Relaxed crystal structures

Ba2TiOF6 (Cc), relaxed in r2SCAN:
{"group": "Cc", "cell": {"a": 11.412, "b": 9.306, "c": 7.225, "beta": 126.73}, "sites": [["Ba", "4a", 0, 0.1205, 0], ["Ba", "4a", 0.2027, 0.3263, 0.6548], ["Ti", "4a", 0.3766, 0.0062, 0.5687], ["F", "4a", 0.0583, 0.4054, 0.1769], ["F", "4a", 0.2814, 0.1824, 0.3907], ["O", "4a", 0.372, 0.0629, 0.7931], ["F", "4a", 0.0016, 0.1456, 0.3717], ["F", "4a", 0.1871, 0.0862, 0.89], ["F", "4a", 0.3164, 0.4585, 0.0477], ["F", "4a", 0.4768, 0.1688, 0.2085]]}

BaTiOF4 (Pca21), relaxed in r2SCAN:
{"group": "Pca2_1", "cell": {"a": 10.349, "b": 5.594, "c": 7.329}, "sites": [["Ba", "4a", 0.4111, 0.6965, 0.25], ["Ti", "4a", 0.2427, 0.1852, 0.0257], ["O", "4a", 0.3081, 0.1861, 0.2459], ["F", "4a", 0.3798, 0.3907, 0.9435], ["F", "4a", 0.3126, 0.8853, 0.9547], ["F", "4a", 0.1384, 0.4666, 0.0574], ["F", "4a", 0.0847, 1.0179, 0.0658]]}

Ba2NbO2F5 (Cc), relaxed in r2SCAN:
{"group": "Cc", "cell": {"a": 11.653, "b": 9.373, "c": 7.268, "beta": 126.31}, "sites": [["Ba", "4a", 0, 0.1116, 0], ["Ba", "4a", 0.2033, 0.3262, 0.6555], ["Nb", "4a", 0.385, 0.0118, 0.5533], ["O", "4a", 0.0522, 0.4083, 0.1704], ["F", "4a", 0.2759, 0.1896, 0.3799], ["O", "4a", 0.3523, 0.0639, 0.7739], ["F", "4a", -0.005, 0.1541, 0.3647], ["F", "4a", 0.174, 0.0837, 0.8743], ["F", "4a", 0.3166, 0.4609, 0.0466], ["F", "4a", 0.4628, 0.1764, 0.1946]]}

BaTiO2F2 (Cc), relaxed in r2SCAN:
{"group": "Cc", "cell": {"a": 4.236, "b": 14.247, "c": 5.697, "beta": 89.63}, "sites": [["Ba", "4a", 0.51, 0.3618, 0.463], ["Ti", "4a", 0.0535, 0.4198, -0.0162], ["F", "4a", -0.0049, 0.3241, 0.7342], ["F", "4a", -0.0066, 0.3055, 0.1887], ["O", "4a", -0.0162, 0.4837, 0.2709], ["O", "4a", 0.4641, 0.4165, -0.019]]}

BaTiOF4 (C2), relaxed in r2SCAN:
{"group": "C2", "cell": {"a": 8.989, "b": 4.038, "c": 5.934, "beta": 112.5}, "sites": [["Ba", "2a", 0, 0, 0], ["Ti", "2b", 0, 0.454, 0.5], ["O", "2b", 0, 0.0312, 0.5], ["F", "4c", 0.1346, 0.5146, 0.3203], ["F", "4c", 0.1668, 0.5185, 0.8183]]}

BaZrO2F2 (Cmc21), relaxed in r2SCAN:
{"group": "Cmc2_1", "cell": {"a": 4.111, "b": 15.458, "c": 6.01}, "sites": [["Ba", "4a", 0, 0.1547, 0], ["Zr", "4a", 0, 0.4242, 0.0505], ["O", "4a", 0, 0.0913, 0.5544], ["O", "4a", 0, 0.466, 0.3747], ["F", "4a", 0, 0.2995, 0.2367], ["F", "4a", 0, 0.3346, 0.7797]]}

Ba2TiOF6 (Cc), relaxed in PBEsol:
{"group": "Cc", "cell": {"a": 11.348, "b": 9.236, "c": 7.178, "beta": 126.74}, "sites": [["Ba", "4a", 0, 0.1196, 0], ["Ba", "4a", 0.2034, 0.3256, 0.654], ["Ti", "4a", 0.3772, 0.0062, 0.5686], ["F", "4a", 0.0589, 0.4039, 0.1769], ["F", "4a", 0.281, 0.1833, 0.3891], ["O", "4a", 0.3719, 0.0648, 0.7942], ["F", "4a", 0.0023, 0.1454, 0.3719], ["F", "4a", 0.1869, 0.087, 0.8907], ["F", "4a", 0.3173, 0.4594, 0.0456], ["F", "4a", 0.4793, 0.1685, 0.2126]]}
